Relaxed structures: In0.9375Al0.0625As0.3125P0.6875/ZnSe0.25Te0.75 on InP(110)

Each layer is strained to the substrate's lattice, and an alloy is one quasirandom cell.

A superlattice of the two layers (Al2As10In30P22Se8Te24Zn32), relaxed in r2SCAN:
128
Lattice="8.3226 0 0 0 11.77 0 0 0 33.9211" pbc="T T T"
As 2.087 4.361 0.972
P 6.235 4.414 1.017
P 6.248 10.224 1.017
P 2.085 10.129 1.117
In 8.308 5.848 1.162
In 4.172 5.88 1.211
In 0.026 11.608 1.213
In 4.145 11.595 1.163
In 2.041 2.89 3.113
In 6.289 2.942 3.086
Al 2.13 8.857 3.148
As 4.179 1.42 3.2
P 8.313 1.411 3.194
As 0.101 7.464 3.203
P 4.066 7.461 3.206
In 6.204 8.861 3.155
P 2.085 10.18 5.171
As 2.086 4.368 5.266
As 6.24 4.4 5.261
In 0.018 5.932 5.326
In 4.145 5.96 5.284
P 6.251 10.262 5.28
In 0.02 11.708 5.282
In 4.153 11.681 5.326
P 0.008 1.372 7.401
P 4.165 1.375 7.4
In 2.089 2.831 7.37
In 6.244 2.867 7.4
P 0.003 7.366 7.403
P 4.17 7.363 7.401
In 2.083 8.814 7.37
In 6.252 8.817 7.369
As 2.087 4.372 9.472
P 6.242 4.408 9.451
In 4.185 5.923 9.507
In 8.302 5.897 9.468
P 6.252 10.265 9.456
In 0.028 11.696 9.513
In 4.147 11.671 9.467
P 2.086 10.175 9.559
In 6.292 2.934 11.518
As 4.189 1.394 11.598
P 8.309 1.385 11.603
In 2.043 2.859 11.589
As 0.098 7.448 11.583
P 4.072 7.452 11.571
Al 2.13 8.844 11.55
In 6.208 8.866 11.569
P 2.087 10.173 13.555
As 2.088 4.394 13.692
As 6.238 4.422 13.661
In 0.022 5.951 13.736
In 4.139 5.986 13.674
P 6.247 10.244 13.705
In 0.026 11.692 13.708
In 4.145 11.674 13.746
In 6.243 2.742 15.673
In 6.249 8.679 15.704
In 2.08 8.774 15.7
P 0.037 1.352 15.832
P 4.128 1.356 15.828
In 2.082 2.833 15.757
P 0.036 7.307 15.868
P 4.132 7.298 15.852
Zn 4.056 0.05 17.737
Zn 0.098 5.939 17.738
Zn 4.062 5.914 17.731
Zn 0.092 0.131 17.817
Se 2.062 4.428 17.914
Te 6.258 4.428 17.93
Se 2.059 10.374 17.905
Te 6.253 10.393 17.923
Se 0.053 1.448 19.947
Zn 1.991 2.974 19.925
Te 0.048 7.395 19.945
Te 4.099 7.388 19.933
Te 4.115 1.455 19.951
Zn 6.34 2.837 20.024
Zn 6.231 8.842 20.007
Zn 2.076 9.034 20.014
Zn 0.094 0.06 22.012
Te 2.065 4.395 22.124
Te 6.252 4.402 22.129
Zn 4.141 5.941 22.095
Zn 0.015 5.957 22.106
Se 2.05 10.339 22.127
Te 6.245 10.349 22.128
Zn 4.036 11.761 22.109
Te 0.047 1.443 24.269
Te 4.11 1.457 24.276
Zn 6.251 2.93 24.288
Te 0.046 7.397 24.274
Te 4.11 7.403 24.274
Zn 6.254 8.874 24.291
Zn 2.06 9.045 24.282
Zn 2.067 3.058 24.372
Se 2.062 4.413 26.418
Te 6.254 4.399 26.446
Zn 0.094 5.873 26.397
Zn 4.061 5.851 26.406
Se 2.052 10.332 26.439
Te 6.257 10.341 26.438
Zn 4.057 11.723 26.402
Zn 0.092 0.045 26.491
Zn 1.992 2.98 28.433
Se 0.052 1.464 28.517
Te 4.113 1.464 28.519
Te 0.047 7.401 28.52
Te 4.097 7.395 28.525
Zn 6.335 2.849 28.569
Zn 6.231 8.845 28.56
Zn 2.072 9.041 28.583
Zn 0.091 0.061 30.564
Te 2.06 4.379 30.651
Te 6.254 4.377 30.709
Zn 0.002 5.938 30.661
Zn 4.149 5.908 30.658
Se 2.053 10.345 30.716
Te 6.254 10.351 30.686
Zn 4.053 11.753 30.661
Te 4.162 1.485 32.81
Te 8.32 1.471 32.807
Te 0.01 7.462 32.77
Te 4.153 7.461 32.774
Zn 2.074 3.036 32.903
Zn 2.071 9.068 32.929
Zn 6.247 3.093 33.018
Zn 6.253 9.016 32.964
